Relaxed surfaces of Co6NiCuB4 (Pm)

Miller indices refer to the conventional cell with roughly a = 5.0 Å, b = 4.2 Å, c = 5.0 Å, beta = 89.7°. A slab's termination, or an adsorbate's site, needn't be the most stable one. Unless it was free, the lattice is the bulk crystal's, which may come from another functional.

A (10-3) slab (32 B, 48 Co, 8 Cu and 8 Ni atoms, net moment 1.2 μB), relaxed in r2SCAN with the first 40 atoms held:
96
Lattice="4.1917 0 0 0 15.7603 0 0 0 25.7622" pbc="T T F"
B 1.018 4.691 10.536
B 3.174 4.691 10.536
B 1.016 12.644 10.595
B 3.176 12.644 10.595
Co 0 1.277 10.82
Cu 2.096 6.601 10.783
Co 2.096 9.24 10.791
Co 0 14.465 10.774
Co 2.096 11.301 11.834
Co 2.096 13.968 11.793
Ni 0 3.407 11.889
Co 0 6.024 11.888
B 1.018 15.726 12.111
B 3.174 15.726 12.111
B 1.016 7.919 12.169
B 3.176 7.919 12.169
Co 0 9.739 12.348
Cu 2.096 1.875 12.357
Co 2.096 4.515 12.366
Co 0 12.312 12.395
Co 2.096 6.576 13.408
Co 2.096 9.243 13.368
Co 0 1.298 13.462
Ni 0 14.442 13.463
B 1.016 3.194 13.744
B 3.176 3.194 13.744
B 1.018 11.001 13.685
B 3.174 11.001 13.685
Co 0 5.014 13.923
Cu 2.096 12.91 13.932
Co 2.096 15.55 13.94
Co 0 7.586 13.969
Co 2.096 4.517 14.942
Co 2.096 1.85 14.982
Ni 0 9.717 15.038
Co 0 12.333 15.036
B 1.018 6.275 15.259
B 3.174 6.275 15.259
B 1.016 14.229 15.318
B 3.176 14.229 15.318
Co 2.096 12.453 7.077
Co 0 4.498 7.211
Co 2.096 9.664 7.246
Ni 0 1.857 7.313
Cu 2.096 0.344 7.546
B 0.893 6.363 7.543
B 3.299 6.363 7.543
B 1.189 14.193 7.531
B 3.002 14.193 7.531
Co 0 8.231 7.581
Co 0 10.759 7.64
Co 2.096 2.916 7.677
Co 2.096 5.05 8.555
Co 2.096 7.607 8.56
Ni 0 12.905 8.613
Co 0 15.442 8.644
B 1.051 1.598 9.019
B 3.14 1.598 9.019
B 0.986 9.424 8.975
B 3.206 9.424 8.975
Co 0 3.446 9.201
Cu 2.096 11.338 9.199
Co 0 5.997 9.339
Co 2.096 13.961 9.336
Co 2.096 2.948 10.23
Co 2.096 0.272 10.277
Ni 0 8.138 10.304
Co 0 10.769 10.313
Co 0 0.265 15.485
Co 0 2.846 15.536
Cu 2.096 8.16 15.508
Co 2.096 10.801 15.507
Co 2.096 12.886 16.437
Ni 0 4.978 16.467
Co 2.096 15.549 16.536
Co 0 7.585 16.612
B 0.978 1.55 16.84
B 3.214 1.55 16.84
B 1.022 9.52 16.879
B 3.17 9.52 16.879
Cu 2.096 3.461 17.143
Co 0 11.347 17.134
Co 2.096 6.018 17.239
Co 0 13.834 17.251
Ni 0 0.282 18.094
Co 2.096 8.162 18.122
Co 2.096 10.733 18.172
Co 0 2.862 18.268
B 0.882 4.742 18.293
B 3.309 4.742 18.293
B 1.204 12.552 18.254
B 2.988 12.552 18.254
Co 2.096 1.389 18.573
Co 0 6.593 18.587
Co 0 9.194 18.604
Cu 2.096 14.434 18.627
